Relaxed point defects in K2TaNbO6 (P-1)

Each is one defect in a periodic cell, named by the atoms that it adds and removes. Nearby atoms may have rearranged, and its site needn't be the most stable one. Unless it was free, the lattice is the bulk crystal's, which may come from another functional.

O in place of one Ta atom (K12Nb6O37Ta5, charge -2, atomic moments summing to 0.9 μB), loosely relaxed in r2SCAN:
60
Lattice="3.85 4.5028 7.8843 5.7409 -8.0988 0.0258 5.6212 3.6243 -7.9198" pbc="T T T"
K 7.687 0.78 -7.218
O 9.812 -3.657 -6.529
O 7.1 3.154 -5.933
Nb 8.564 -3.487 -5.228
K 5.163 1.843 -4.367
O 6.811 -0.208 -4.153
O 9.283 -1.623 -3.97
K 10.272 1.38 -3.997
O 12.132 -2.796 -3.871
O 6.784 -2.842 -3.804
O 8.881 3.762 -3.8
O 9.549 -4.175 -3.619
Nb 13.126 -0.783 -2.905
Nb 7.923 -1.022 -2.686
Ta 10.552 -2.855 -2.547
Ta 5.447 -3.129 -2.381
O 8.469 0.565 -1.969
O 11.454 -1.143 -1.936
O 3.358 0.53 -1.9
O 8.239 5.564 -1.641
O 6.114 -4.537 -1.458
O 3.857 -2.438 -1.462
O 9.022 -2.299 -1.463
O 6.403 -1.578 -1.539
O 10.467 3.644 -1.433
O 5.489 3.99 -1.449
K 8.724 -5.078 -0.864
K 7.855 2.863 -0.66
K 6.328 -7.461 -0.252
K 5.173 0.223 -0.064
K 10.126 0.022 0.029
K 6.672 5.637 0.625
K 7.427 -2.764 0.895
O 5.099 -4.049 1.283
O 6.905 -5.467 1.508
O 9.896 -3.606 1.473
O 6.213 2.322 1.534
O 9.024 4.351 1.494
O 3.543 1.631 1.579
O 11.32 2.471 1.606
O 8.742 1.425 1.781
O 5.593 -5.075 1.952
O 6.507 -0.574 2.051
O 11.424 -0.491 2.301
Ta 4.714 3.093 2.433
Ta 9.731 3.037 2.533
Nb 7.169 0.925 2.811
Nb 2.136 1.011 2.809
O 7.006 -3.37 3.615
O 5.771 4.228 3.674
K 9.74 -1.839 3.908
O 3.323 2.819 3.888
O 5.681 1.605 4.01
O 8.234 2.861 3.964
O 8.137 0.208 4.337
Nb 6.734 3.455 5.217
Ta 4.172 1.356 5.456
O 8.305 -3.109 6.005
O 5.162 2.946 6.224
K 7.331 -0.973 7.209

O in place of one Nb atom (K12Nb5O37Ta6, charge -1), loosely relaxed in r2SCAN:
60
Lattice="3.85 4.5028 7.8843 5.7409 -8.0988 0.0258 5.6212 3.6243 -7.9198" pbc="T T T"
K 7.805 0.68 -7.131
O 10.025 -3.019 -6.19
Ta 11.195 -1.461 -5.553
Nb 8.433 -3.401 -5.154
O 6.8 -0.124 -4.261
O 9.356 -1.471 -3.984
K 10.448 1.589 -3.982
O 6.836 -2.808 -3.914
O 11.764 -2.698 -3.905
O 8.857 3.66 -3.862
K 6.178 2.493 -3.846
O 9.344 -4.143 -3.586
Nb 13.061 -1.012 -2.786
Nb 7.899 -0.866 -2.75
Ta 5.47 -3.092 -2.47
Ta 10.429 -2.853 -2.475
O 8.411 0.745 -2.105
O 6.324 -1.447 -1.705
O 11.468 -1.267 -1.706
O 3.268 0.346 -1.685
O 8.142 5.498 -1.673
O 10.313 3.454 -1.63
O 6.188 -4.459 -1.545
O 3.849 -2.551 -1.515
O 8.9 -2.147 -1.491
O 5.396 3.922 -1.478
K 8.75 -5.264 -0.763
K 7.719 2.83 -0.598
K 10.224 0.465 -0.179
K 6.215 -7.671 -0.104
K 4.751 -0.707 0.301
K 7.365 -2.795 0.698
K 6.535 5.471 0.684
O 6.889 -5.461 1.2
O 8.986 4.397 1.362
O 4.7 -3.658 1.572
O 9.741 -3.734 1.558
O 6.085 2.272 1.558
O 11.25 2.512 1.564
O 8.694 1.497 1.717
O 2.24 -0.415 1.869
O 3.805 1.211 1.86
O 11.588 -0.399 1.995
O 6.623 -0.649 2.079
O 2.647 0.674 2.546
Ta 9.653 3.143 2.473
Ta 4.671 3.07 2.585
Nb 7.167 0.926 2.751
O 6.663 -3.834 3.558
O 5.748 4.21 3.724
K 9.888 -1.767 3.871
O 8.225 2.887 3.938
O 3.322 2.788 3.988
O 5.7 1.556 4.059
O 8.213 0.225 4.254
Nb 6.708 3.367 5.268
Ta 4.119 1.314 5.395
O 8.16 -3.156 5.911
O 5.127 2.803 6.285
K 7.428 -0.852 7.142

O in place of one Nb atom (K12Nb5O37Ta6, charge -3), loosely relaxed in r2SCAN:
60
Lattice="3.85 4.5028 7.8843 5.7409 -8.0988 0.0258 5.6212 3.6243 -7.9198" pbc="T T T"
K 7.815 0.625 -7.339
O 10.05 -3.052 -6.121
O 8.038 2.638 -5.835
Ta 11.183 -1.461 -5.524
Nb 8.45 -3.394 -5.071
O 6.827 -0.101 -4.097
K 10.139 1.411 -4.013
K 6.119 2.511 -3.961
O 6.855 -2.792 -3.861
O 11.767 -2.671 -3.88
O 9.355 -1.485 -3.891
O 8.781 3.546 -3.753
O 9.384 -4.144 -3.529
Nb 13.115 -1.025 -2.804
Nb 7.867 -0.949 -2.632
Ta 5.354 -3.11 -2.487
Ta 10.493 -2.847 -2.415
O 8.445 0.589 -1.864
O 11.503 -1.267 -1.658
O 3.242 0.418 -1.737
O 8.175 5.509 -1.737
O 6.016 -4.533 -1.59
O 3.779 -2.568 -1.569
O 6.298 -1.54 -1.616
O 10.422 3.575 -1.643
O 5.476 3.91 -1.46
O 8.903 -2.273 -1.423
K 8.633 -5.183 -0.927
K 7.887 2.87 -0.643
K 0.715 0.34 0.058
K 9.824 -0.327 0.235
K 4.544 -0.532 0.367
K 7.254 -2.798 0.719
K 6.643 5.41 0.807
O 6.816 -5.405 1.159
O 3.874 1.844 1.154
O 9.139 4.52 1.426
O 4.635 -3.695 1.609
O 9.767 -3.433 1.589
O 6.384 2.678 1.628
O 6.749 -0.383 1.716
O 8.845 1.625 1.683
O 11.365 2.59 1.664
O 11.639 -0.417 2.095
Ta 4.54 3.059 2.296
Ta 9.748 3.216 2.52
Nb 7.198 1.126 2.605
O 2.496 0.233 2.833
O 6.621 -3.798 3.58
O 5.745 4.284 3.722
K 9.783 -1.849 3.924
O 5.627 1.554 3.864
O 3.305 2.826 3.886
O 8.271 2.94 3.936
O 8.2 0.281 4.1
Nb 6.652 3.486 5.144
Ta 4.155 1.322 5.268
O 8.244 -3.198 5.923
O 5.107 2.837 6.169
K 7.389 -0.996 7.194

O in place of one Nb atom (K12Nb5O37Ta6, charge -5), loosely relaxed in r2SCAN:
60
Lattice="3.85 4.5028 7.8843 5.7409 -8.0988 0.0258 5.6212 3.6243 -7.9198" pbc="T T T"
K 7.796 0.389 -7.442
O 10.09 -3.038 -6.088
O 7.693 2.283 -6.098
Ta 11.262 -1.445 -5.527
Nb 8.506 -3.415 -5.049
K 9.775 1.531 -4.337
O 6.822 -0.183 -4.128
K 6.305 2.709 -4.078
O 6.881 -2.87 -3.859
O 9.345 -1.504 -3.879
O 11.793 -2.628 -3.839
O 9.415 -4.141 -3.479
O 8.642 3.551 -3.277
Nb 13.162 -1.01 -2.782
Nb 7.87 -0.949 -2.63
Ta 5.371 -3.14 -2.494
Ta 10.514 -2.812 -2.382
O 8.424 0.615 -1.898
O 3.384 0.437 -1.741
O 6.061 -4.578 -1.63
O 6.327 -1.579 -1.621
O 11.535 -1.248 -1.636
O 8.257 5.674 -1.606
O 3.835 -2.59 -1.539
O 10.637 3.622 -1.516
O 8.942 -2.211 -1.381
O 5.483 3.97 -1.385
K 8.64 -5.212 -0.895
K 7.825 2.857 -0.663
K 10.225 0.246 -0.023
K 0.488 0.157 0.078
K 4.177 -0.492 0.607
K 7.321 -2.687 0.76
K 6.659 5.406 0.794
O 6.867 -5.301 1.12
O 4.012 1.974 1.149
O 9.076 4.352 1.391
O 4.628 -3.754 1.588
O 11.339 2.459 1.641
O 9.809 -3.36 1.71
O 8.821 1.494 1.714
O 6.452 2.689 1.722
O 6.549 -0.396 1.777
O 2.039 0.148 1.971
O 11.731 -0.442 2.073
Ta 4.591 3.12 2.391
Ta 9.723 3.116 2.521
Nb 7.141 1.074 2.65
O 6.604 -3.766 3.593
O 5.833 4.294 3.754
O 5.577 1.503 3.892
O 3.324 2.865 3.926
K 9.883 -1.807 3.957
O 8.299 2.85 3.953
O 8.175 0.223 4.132
Nb 6.685 3.482 5.231
Ta 4.123 1.185 5.312
O 8.206 -3.108 5.884
O 5.178 2.902 6.194
K 7.519 -0.966 7.206

O in place of one Nb atom (K12Nb5O37Ta6, charge -2, atomic moments summing to 0.9 μB), loosely relaxed in r2SCAN:
60
Lattice="3.85 4.5028 7.8843 5.7409 -8.0988 0.0258 5.6212 3.6243 -7.9198" pbc="T T T"
K 7.7 0.675 -7.229
O 10.024 -3.017 -6.174
Ta 11.175 -1.428 -5.528
Nb 8.438 -3.415 -5.134
O 6.787 -0.148 -4.19
O 9.353 -1.498 -3.959
K 10.421 1.607 -3.995
K 6.343 2.573 -3.954
O 6.837 -2.844 -3.887
O 11.766 -2.705 -3.913
O 9.36 -4.172 -3.586
O 8.782 3.522 -3.464
Nb 13.094 -1.044 -2.759
Nb 7.901 -0.917 -2.706
Ta 5.437 -3.122 -2.467
Ta 10.454 -2.882 -2.469
O 8.447 0.655 -2.008
O 6.332 -1.509 -1.666
O 11.463 -1.296 -1.7
O 3.333 0.383 -1.715
O 6.156 -4.507 -1.555
O 8.183 5.581 -1.62
O 3.84 -2.556 -1.509
O 8.898 -2.239 -1.486
O 5.428 3.894 -1.48
O 10.532 3.635 -1.347
K 8.749 -5.252 -0.779
K 7.754 2.821 -0.618
K 6.176 -7.568 -0.2
K 10.348 0.567 -0.196
K 4.752 -0.74 0.296
K 7.371 -2.786 0.706
K 6.542 5.45 0.691
O 6.832 -5.39 1.172
O 8.961 4.394 1.432
O 9.743 -3.713 1.579
O 4.643 -3.632 1.619
O 2.265 -0.395 1.569
O 3.747 1.314 1.619
O 6.105 2.285 1.575
O 11.26 2.514 1.619
O 8.71 1.482 1.715
O 11.592 -0.405 1.992
O 6.619 -0.644 2.071
O 2.549 0.776 2.156
Ta 9.644 3.128 2.516
Ta 4.661 3.069 2.595
Nb 7.162 0.932 2.752
O 6.644 -3.844 3.577
O 5.766 4.207 3.698
K 9.877 -1.786 3.863
O 8.218 2.824 3.938
O 5.65 1.5 4.04
O 3.31 2.783 3.962
O 8.198 0.19 4.251
Nb 6.67 3.39 5.3
Ta 4.09 1.15 5.388
O 8.111 -3.126 5.891
O 5.12 2.93 6.243
K 7.443 -0.828 7.205

O in place of one Nb atom (K12Nb5O37Ta6, charge -4, atomic moments summing to 0.8 μB), loosely relaxed in r2SCAN:
60
Lattice="3.85 4.5028 7.8843 5.7409 -8.0988 0.0258 5.6212 3.6243 -7.9198" pbc="T T T"
K 7.739 0.604 -7.453
O 10.063 -3.023 -6.109
O 8.387 2.331 -5.668
Ta 11.185 -1.415 -5.482
Nb 8.473 -3.405 -5.068
O 6.819 -0.117 -4.064
K 6.294 2.616 -4.04
O 9.368 -1.494 -3.873
K 10.202 1.58 -3.887
O 6.875 -2.82 -3.849
O 11.807 -2.655 -3.848
O 9.428 -4.153 -3.539
O 8.671 3.663 -3.425
Nb 13.116 -0.994 -2.731
Nb 7.885 -0.957 -2.621
Ta 5.355 -3.128 -2.495
Ta 10.515 -2.858 -2.398
O 3.366 0.506 -1.807
O 8.487 0.552 -1.815
O 6.017 -4.557 -1.582
O 3.809 -2.535 -1.578
O 6.318 -1.563 -1.611
O 11.469 -1.269 -1.618
O 8.235 5.678 -1.611
O 10.599 3.706 -1.529
O 8.894 -2.326 -1.429
O 5.504 3.908 -1.437
K 8.696 -5.173 -0.816
K 7.945 2.884 -0.674
K 6.273 -7.481 -0.224
K 9.746 -0.465 0.335
K 4.501 -0.545 0.358
K 7.195 -2.788 0.71
K 6.665 5.395 0.834
O 6.835 -5.349 1.217
O 3.837 1.767 1.334
O 9.129 4.494 1.449
O 1.87 -0.6 1.516
O 4.632 -3.667 1.633
O 9.733 -3.472 1.562
O 6.369 2.653 1.613
O 6.756 -0.379 1.709
O 8.853 1.606 1.685
O 11.377 2.578 1.686
O 11.653 -0.426 2.095
Ta 4.537 3.063 2.359
Ta 9.753 3.199 2.536
Nb 7.189 1.138 2.606
O 6.591 -3.771 3.631
O 5.806 4.321 3.67
K 9.731 -1.898 3.932
O 5.609 1.557 3.868
O 8.283 2.891 3.919
O 3.325 2.959 3.959
O 8.197 0.26 4.102
Nb 6.661 3.546 5.161
Ta 4.118 1.269 5.276
O 8.123 -3.074 5.925
O 5.155 3.009 6.16
K 7.356 -0.928 7.259

K in place of one O atom (K13Nb6O35Ta6, charge +1), loosely relaxed in r2SCAN:
60
Lattice="3.85 4.5028 7.8843 5.7409 -8.0988 0.0258 5.6212 3.6243 -7.9198" pbc="T T T"
K 7.734 0.885 -7.117
O 10.008 -2.911 -6.238
O 7.088 3.22 -5.841
Ta 10.963 -1.293 -5.457
Nb 8.475 -3.437 -5.202
K 4.023 1.46 -4.588
O 6.957 -0.219 -4.222
O 9.539 -1.515 -4.02
O 6.967 -2.886 -3.854
O 9.607 -4.171 -3.725
O 8.715 3.961 -3.641
K 6.726 2.208 -3.318
Nb 13.115 -0.872 -2.796
Nb 8.018 -0.968 -2.712
Ta 10.569 -2.952 -2.526
Ta 5.511 -3.081 -2.401
O 8.578 0.617 -2.036
O 3.552 0.534 -1.949
O 11.511 -1.339 -1.817
O 6.464 -1.447 -1.667
O 5.631 3.865 -1.567
O 8.294 5.85 -1.592
O 3.936 -2.406 -1.486
O 9.015 -2.34 -1.548
O 6.185 -4.397 -1.38
O 10.449 3.761 -1.427
K 8.773 -5.227 -0.71
K 8.049 2.78 -0.5
K 5.943 -7.686 -0.12
K 10.087 -0.115 0.054
K 4.892 -0.354 0.209
K 6.611 5.378 0.444
K 7.362 -2.795 0.759
O 4.686 -3.58 1.444
O 9.909 -3.608 1.448
O 9.052 4.362 1.455
O 6.92 -5.609 1.587
O 6.337 2.421 1.608
O 11.316 2.436 1.553
O 3.767 1.575 1.662
O 8.836 1.422 1.783
O 11.8 -0.538 2.024
O 6.667 -0.569 2.103
Ta 4.771 3.141 2.458
Ta 9.761 3.078 2.505
Nb 2.178 1.143 2.7
Nb 7.24 0.993 2.793
O 6.474 -3.774 3.595
O 5.84 4.278 3.69
K 9.755 -1.808 3.872
O 8.325 2.905 3.936
O 3.283 2.988 3.857
O 5.69 1.619 4.05
K 4.984 -1.678 4.145
O 8.237 0.273 4.339
Nb 6.799 3.476 5.248
Ta 4.21 1.473 5.461
O 8.058 -2.916 5.809
O 5.221 3.047 6.257
K 7.327 -0.716 7.187

K in place of one O atom (K13Nb6O35Ta6, charge +3), loosely relaxed in r2SCAN:
60
Lattice="3.85 4.5028 7.8843 5.7409 -8.0988 0.0258 5.6212 3.6243 -7.9198" pbc="T T T"
K 5.638 3.628 -7.811
K 7.774 0.671 -7.211
O 9.912 -2.768 -6.33
Ta 10.838 -1.234 -5.45
Nb 8.428 -3.352 -5.228
K 3.915 1.478 -4.517
O 6.915 -0.151 -4.246
O 9.538 -1.429 -3.985
O 9.778 -4.04 -3.849
O 6.999 -2.839 -3.83
O 8.679 3.925 -3.668
K 6.616 2.284 -3.315
Nb 13.25 -0.852 -2.831
Nb 7.875 -0.867 -2.725
Ta 5.512 -3.082 -2.393
Ta 10.349 -2.923 -2.37
O 11.552 -1.459 -2.019
O 8.487 0.683 -2.039
O 3.571 0.482 -1.873
O 6.38 -1.378 -1.675
O 8.277 5.812 -1.647
O 3.914 -2.475 -1.488
O 8.858 -2.321 -1.469
O 10.428 3.672 -1.478
O 5.405 3.865 -1.452
O 6.209 -4.36 -1.349
K 8.678 -5.333 -0.694
K 7.951 2.807 -0.502
K 10.238 0.182 -0.096
K 4.768 -0.611 0.309
K 6.599 5.438 0.424
K 7.433 -2.692 0.817
O 4.786 -3.51 1.392
O 9.953 -3.512 1.504
O 3.956 1.641 1.527
O 8.996 4.43 1.453
O 11.266 2.5 1.559
O 2.099 -0.579 1.719
O 6.436 2.57 1.679
O 8.837 1.452 1.768
O 11.802 -0.462 2.005
O 6.782 -6.01 2.081
O 6.623 -0.521 2.118
Nb 2.524 0.978 2.518
Ta 9.677 3.127 2.487
Ta 4.861 3.244 2.482
Nb 7.247 1.014 2.798
O 6.511 -3.885 3.581
K 9.815 -1.728 3.827
O 3.296 2.917 3.809
O 5.796 4.32 3.806
O 5.682 1.614 4.044
O 8.307 2.936 3.953
K 4.986 -1.715 4.127
O 8.268 0.286 4.319
Nb 6.801 3.453 5.313
Ta 4.246 1.436 5.457
O 8.144 -2.942 5.838
O 5.205 2.97 6.294
K 7.383 -0.748 7.08

K in place of one O atom (K13Nb6O35Ta6, charge -1, atomic moments summing to 1.8 μB), loosely relaxed in r2SCAN:
60
Lattice="3.85 4.5028 7.8843 5.7409 -8.0988 0.0258 5.6212 3.6243 -7.9198" pbc="T T T"
K 7.742 0.885 -7.147
O 10.035 -2.879 -6.253
O 7.111 3.198 -5.825
Ta 10.917 -1.324 -5.482
Nb 8.394 -3.497 -5.244
K 4.093 1.484 -4.545
O 6.909 -0.186 -4.154
O 9.539 -1.477 -4.012
O 6.902 -2.84 -3.848
O 9.624 -4.164 -3.725
O 8.848 3.933 -3.725
K 6.853 2.232 -3.311
Nb 13.056 -0.9 -2.815
Nb 8.063 -0.998 -2.665
Ta 10.567 -2.974 -2.574
Ta 5.504 -3.055 -2.402
O 8.615 0.594 -1.97
O 3.548 0.537 -1.919
O 11.486 -1.328 -1.779
O 6.443 -1.484 -1.611
O 5.672 3.86 -1.604
O 8.282 5.792 -1.641
O 3.897 -2.409 -1.495
O 8.993 -2.404 -1.519
O 10.492 3.764 -1.463
O 6.158 -4.433 -1.429
K 8.775 -5.192 -0.742
K 8.115 2.792 -0.497
K 5.912 -7.727 -0.099
K 9.899 -0.417 0.205
K 4.81 -0.433 0.267
K 6.631 5.352 0.448
K 7.296 -2.838 0.774
O 6.921 -5.568 1.545
O 9.899 -3.55 1.46
O 4.665 -3.528 1.476
O 11.322 2.552 1.521
O 9.06 4.415 1.474
O 3.808 1.636 1.62
O 6.37 2.498 1.605
O 8.867 1.454 1.783
O 11.765 -0.649 2.038
O 6.715 -0.523 2.038
Ta 4.757 3.162 2.443
Ta 9.812 3.131 2.522
Nb 2.153 1.187 2.66
Nb 7.265 1.042 2.769
O 6.52 -3.767 3.551
O 5.839 4.321 3.694
K 9.713 -1.826 3.933
O 8.296 2.914 3.939
O 3.311 3.001 3.852
O 5.718 1.672 4.02
K 5.065 -1.704 4.204
O 8.209 0.285 4.318
Nb 6.784 3.494 5.235
Ta 4.214 1.457 5.411
O 8.029 -2.946 5.816
O 5.202 3.061 6.235
K 7.335 -0.743 7.214

K in place of one O atom (K13Nb6O35Ta6, charge -3), loosely relaxed in r2SCAN:
60
Lattice="3.85 4.5028 7.8843 5.7409 -8.0988 0.0258 5.6212 3.6243 -7.9198" pbc="T T T"
K 7.638 0.791 -7.455
O 9.908 -3.041 -6.238
Ta 10.774 -1.348 -5.488
Nb 8.412 -3.549 -5.093
K 8.914 1.484 -4.507
O 6.911 -0.205 -4.169
O 11.809 -2.86 -3.965
O 9.379 -1.612 -3.978
O 6.859 -2.875 -3.872
K 5.181 1.818 -3.849
O 8.928 3.906 -3.81
O 9.346 -4.243 -3.541
Nb 13 -1.115 -2.956
Nb 7.893 -1.092 -2.62
Ta 5.363 -3.195 -2.503
Ta 10.568 -3.007 -2.434
O 3.608 0.514 -2.026
O 8.443 0.494 -1.906
O 3.818 -2.535 -1.61
O 6.323 -1.624 -1.605
O 11.479 -1.487 -1.593
O 8.284 5.66 -1.585
O 6.006 -4.587 -1.52
O 8.914 -2.417 -1.492
O 5.48 3.697 -1.505
O 10.563 3.774 -1.529
K 8.61 -5.286 -0.834
K 7.969 2.84 -0.729
K 5.777 -7.848 -0.147
K 9.832 -0.477 0.215
K 4.69 -0.408 0.181
K 6.694 5.355 0.694
K 7.187 -2.889 0.758
O 4.424 -3.663 1.383
O 3.739 1.706 1.384
O 9.131 4.462 1.441
O 6.754 -5.49 1.51
O 9.768 -3.409 1.519
O 6.289 2.538 1.496
O 8.831 1.55 1.612
O 11.344 2.467 1.592
O 6.645 -0.478 1.892
O 11.626 -0.59 2.09
Ta 4.591 3.194 2.364
Ta 9.786 3.12 2.468
Nb 7.19 1.136 2.567
Nb 2.263 1.575 2.785
O 5.957 4.322 3.548
O 6.116 -3.786 3.618
O 8.332 2.838 3.872
K 9.906 -1.894 4.026
O 5.781 1.641 3.96
O 8.235 0.206 4.096
O 3.614 3.104 4.085
K 6.145 -1.385 4.484
Nb 6.764 3.519 5.079
Ta 4.189 1.471 5.345
O 7.935 -3.032 5.591
O 5.258 3.089 6.196
K 7.326 -0.914 7.312

K in place of one O atom (K13Nb6O35Ta6, charge +2, atomic moments summing to 0.5 μB), loosely relaxed in r2SCAN:
60
Lattice="3.85 4.5028 7.8843 5.7409 -8.0988 0.0258 5.6212 3.6243 -7.9198" pbc="T T T"
K 7.713 0.865 -7.14
O 9.996 -2.894 -6.246
O 7.222 3.213 -5.935
Ta 10.898 -1.27 -5.487
Nb 8.464 -3.437 -5.189
K 4.015 1.451 -4.559
O 6.957 -0.209 -4.233
O 9.555 -1.519 -3.989
O 6.974 -2.887 -3.839
O 9.648 -4.152 -3.74
O 8.687 3.983 -3.658
K 6.721 2.251 -3.353
Nb 13.164 -0.838 -2.79
Nb 7.96 -0.94 -2.724
Ta 5.507 -3.099 -2.388
Ta 10.481 -2.94 -2.443
O 8.543 0.624 -2.035
O 11.524 -1.366 -1.875
O 3.549 0.512 -1.92
O 6.448 -1.443 -1.663
O 8.292 5.873 -1.611
O 3.932 -2.427 -1.476
O 8.963 -2.363 -1.499
O 5.57 3.871 -1.518
O 6.185 -4.404 -1.36
O 10.419 3.736 -1.448
K 8.755 -5.263 -0.699
K 8.005 2.768 -0.497
K 5.951 -7.683 -0.125
K 10.133 -0.044 0.016
K 4.886 -0.414 0.224
K 6.643 5.406 0.445
K 7.388 -2.786 0.781
O 4.676 -3.555 1.416
O 9.942 -3.596 1.445
O 9.038 4.351 1.456
O 3.834 1.566 1.624
O 6.367 2.439 1.624
O 11.314 2.434 1.566
O 6.901 -5.635 1.65
O 8.838 1.408 1.789
O 11.796 -0.535 2.038
O 6.657 -0.578 2.125
Ta 9.74 3.064 2.5
Ta 4.823 3.178 2.466
Nb 2.279 1.142 2.614
Nb 7.241 0.98 2.803
O 6.447 -3.857 3.612
O 5.838 4.289 3.715
K 9.803 -1.763 3.826
O 3.266 2.985 3.819
O 8.326 2.902 3.947
O 5.682 1.616 4.047
K 4.998 -1.688 4.159
O 8.236 0.265 4.348
Nb 6.808 3.46 5.272
Ta 4.213 1.466 5.452
O 8.065 -2.882 5.802
O 5.213 3.03 6.256
K 7.301 -0.714 7.173

K in place of one O atom (K13Nb6O35Ta6, charge -2, atomic moments summing to 0.9 μB), loosely relaxed in r2SCAN:
60
Lattice="3.85 4.5028 7.8843 5.7409 -8.0988 0.0258 5.6212 3.6243 -7.9198" pbc="T T T"
K 7.793 0.863 -7.16
O 10.053 -2.942 -6.145
O 7.194 3.223 -5.925
Ta 10.985 -1.384 -5.365
Nb 8.382 -3.471 -5.188
K 4.113 1.553 -4.493
O 6.842 -0.107 -4.095
O 9.455 -1.425 -3.979
O 8.966 3.914 -3.874
O 6.889 -2.781 -3.83
O 9.537 -4.098 -3.656
K 6.916 2.357 -3.357
Nb 12.959 -1.11 -2.883
Nb 8.019 -0.962 -2.628
Ta 10.528 -2.873 -2.501
Ta 5.472 -3.059 -2.408
O 3.535 0.528 -1.893
O 8.569 0.633 -1.927
O 8.253 5.595 -1.723
O 6.389 -1.48 -1.597
O 11.467 -1.35 -1.585
O 5.646 3.89 -1.614
O 3.865 -2.434 -1.504
O 8.914 -2.34 -1.457
O 10.539 3.718 -1.526
O 6.12 -4.436 -1.427
K 8.767 -5.158 -0.817
K 8.134 2.84 -0.488
K 5.786 -7.818 -0.107
K 4.78 -0.479 0.278
K 9.818 -0.474 0.298
K 6.647 5.363 0.48
K 7.238 -2.884 0.777
O 3.917 1.717 1.446
O 6.912 -5.656 1.471
O 9.888 -3.481 1.49
O 9.081 4.478 1.485
O 4.671 -3.588 1.596
O 6.434 2.564 1.612
O 11.351 2.613 1.583
O 8.91 1.516 1.773
O 11.767 -0.61 2.044
O 6.774 -0.487 1.959
Ta 4.761 3.206 2.43
Nb 2.301 1.217 2.518
Ta 9.819 3.193 2.549
Nb 7.29 1.085 2.719
O 6.661 -3.776 3.431
O 5.895 4.368 3.681
O 3.408 2.997 3.841
O 8.303 2.927 3.945
K 9.491 -1.987 3.959
O 5.765 1.692 3.988
K 5.17 -1.795 4.263
O 8.228 0.291 4.272
Nb 6.768 3.507 5.215
Ta 4.249 1.421 5.356
O 7.872 -3.082 5.79
O 5.174 3.037 6.207
K 7.364 -0.835 7.265

Ta in place of one O atom (K12Nb6O35Ta7, charge +1), loosely relaxed in r2SCAN:
60
Lattice="3.85 4.5028 7.8843 5.7409 -8.0988 0.0258 5.6212 3.6243 -7.9198" pbc="T T T"
K 7.834 0.828 -7.146
O 9.933 -3.165 -6.129
O 7.049 2.934 -5.694
Ta 10.862 -1.493 -5.53
Nb 8.275 -3.557 -5.204
O 7.053 -0.17 -4.392
K 5.128 1.734 -4.058
O 9.499 -1.672 -3.97
O 6.893 -2.784 -3.884
O 8.869 4.051 -3.579
O 9.135 -4.314 -3.55
Nb 7.946 -0.814 -2.781
Ta 7.153 4.679 -2.623
Ta 10.158 -3.039 -2.548
Ta 5.458 -2.971 -2.415
O 8.652 0.739 -2.196
O 3.547 0.652 -2.073
O 11.674 -1.763 -1.895
O 5.563 3.662 -1.891
O 6.402 -1.249 -1.766
O 3.92 -2.278 -1.523
O 6.201 -4.227 -1.362
O 8.927 -2.106 -1.436
O 10.734 3.686 -1.408
O 8.473 5.496 -1.375
K 8.514 -5.405 -0.601
K 8.085 2.579 -0.467
K 10.39 0.068 -0.279
K 5.02 0.003 0.06
K 9.22 7.69 0.125
K 7.351 -2.785 0.802
K 6.621 5.289 0.83
O 9.89 -3.829 1.214
O 4.557 -3.827 1.349
O 9.079 4.37 1.389
O 6.815 -5.738 1.522
O 11.303 2.357 1.502
O 6.318 2.306 1.559
O 8.857 1.388 1.759
O 3.745 1.47 1.815
O 11.521 -0.598 1.999
O 6.607 -0.599 2.105
Ta 4.714 3.053 2.391
Ta 9.758 3.081 2.445
Nb 1.989 0.965 2.682
Nb 7.262 0.941 2.767
O 6.212 -3.754 3.502
O 5.898 4.283 3.525
K 4.53 -1.739 3.623
O 8.36 2.964 3.891
O 3.358 3.271 3.869
O 5.791 1.65 4.047
K 10.034 -1.782 4.276
O 8.279 0.293 4.34
Nb 7.42 -4.379 4.837
Nb 6.806 3.608 5.105
Ta 4.482 1.415 5.544
O 7.965 -3.127 6.062
O 5.265 3.114 6.215
K 7.499 -0.825 7.126

Ta in place of one O atom (K12Nb6O35Ta7, charge +3), loosely relaxed in r2SCAN:
60
Lattice="3.85 4.5028 7.8843 5.7409 -8.0988 0.0258 5.6212 3.6243 -7.9198" pbc="T T T"
K 7.938 0.799 -7.091
O 10.068 -3.058 -6.205
O 6.996 2.903 -5.819
Ta 10.865 -1.483 -5.47
Nb 8.389 -3.546 -5.182
Nb 7.63 4.297 -4.886
O 7.008 -0.245 -4.416
K 5.06 1.659 -4.213
O 9.625 -1.447 -3.951
O 6.908 -2.915 -3.939
O 11.944 -3.008 -3.741
O 9.397 -4.191 -3.619
O 8.958 3.86 -3.569
Nb 7.974 -0.84 -2.817
Ta 5.475 -2.997 -2.492
Nb 13.056 -1.021 -2.532
Ta 10.414 -3.047 -2.377
O 3.611 0.608 -2.122
O 8.574 0.698 -2.123
O 6.369 -1.304 -1.838
O 3.91 -2.303 -1.574
O 8.857 -2.273 -1.591
O 11.452 -1.442 -1.648
O 8.348 5.726 -1.51
O 6.141 -4.258 -1.398
O 10.668 3.835 -1.356
O 5.26 3.791 -1.276
K 8.489 -5.312 -1.095
K 7.826 2.839 -0.798
K 10.259 0.267 -0.13
K 5.009 0.168 0.033
K 9.371 7.87 0.045
K 7.152 -2.414 0.417
K 6.571 5.305 0.704
O 9.063 4.317 1.308
O 4.811 -3.755 1.381
O 9.568 -3.822 1.429
O 6.223 2.219 1.438
O 11.35 2.331 1.485
O 8.794 1.37 1.689
O 3.424 1.626 1.876
O 11.678 -0.592 2.018
O 6.55 -0.615 2.133
Ta 8.064 -4.796 2.297
Ta 9.766 3.046 2.356
Ta 4.927 3.013 2.513
Nb 7.284 0.9 2.753
O 5.921 4.322 3.466
O 6.693 -4.001 3.562
O 8.328 2.885 3.814
O 5.711 1.687 3.967
O 3.319 3.1 4.016
K 5.006 -1.864 4.132
K 9.932 -1.774 4.056
O 8.21 0.24 4.325
Nb 6.869 3.551 5.126
Ta 4.351 1.473 5.533
O 7.906 -3.056 6.039
O 5.242 3.158 6.109
K 7.465 -0.737 7.169
